Relaxed crystal structures

Gd4Mg3Rh2 (P2/m), relaxed in r2SCAN:
{"group": "P2/m", "cell": {"a": 7.528, "b": 3.762, "c": 8.398, "beta": 107.39}, "sites": [["Gd", "2m", 0.0726, 0, 0.7153], ["Gd", "2m", 0.3957, 0, 0.1689], ["Mg", "1b", 0, 0.5, 0], ["Mg", "2n", 0.3022, 0.5, 0.5155], ["Rh", "2n", 0.325, 0.5, 0.8776]]}

Gd4Mg3Co2 (P2/m), relaxed in r2SCAN:
{"group": "P2/m", "cell": {"a": 7.684, "b": 3.66, "c": 8.38, "beta": 109.05}, "sites": [["Gd", "2m", 0.092, 0, 0.7214], ["Gd", "2m", 0.394, 0, 0.1779], ["Mg", "1b", 0, 0.5, 0], ["Mg", "2n", 0.2974, 0.5, 0.5017], ["Co", "2n", 0.3508, 0.5, 0.8963]]}

Gd2Mg3Cd (P63/mmc), relaxed in r2SCAN:
{"group": "P6_3/mmc", "cell": {"a": 6.042, "c": 9.708}, "sites": [["Gd", "4f", "1/3", "2/3", 0.0625], ["Mg", "6h", 0.8322, 0.6644, 0.25], ["Cd", "2a", 0, 0, 0]]}

PuMgRhIn3 (Pmma), relaxed in r2SCAN:
{"group": "Pmma", "cell": {"a": 8.403, "b": 4.287, "c": 7.369}, "sites": [["Pu", "2e", 0.25, 0, 0.3986], ["Mg", "2a", 0, 0, 0], ["Rh", "2e", 0.25, 0, 0.7922], ["In", "2f", 0.25, 0.5, 0.0564], ["In", "4j", 0.0557, 0.5, 0.6937]]}

PuMgSb2 (P4/nmm), relaxed in r2SCAN:
{"group": "P4/nmm", "origin": 2, "cell": {"a": 4.426, "c": 10.912}, "sites": [["Pu", "2c", 0.25, 0.25, 0.2795], ["Mg", "2a", 0.75, 0.25, 0], ["Sb", "2b", 0.75, 0.25, 0.5], ["Sb", "2c", 0.25, 0.25, 0.8273]]}
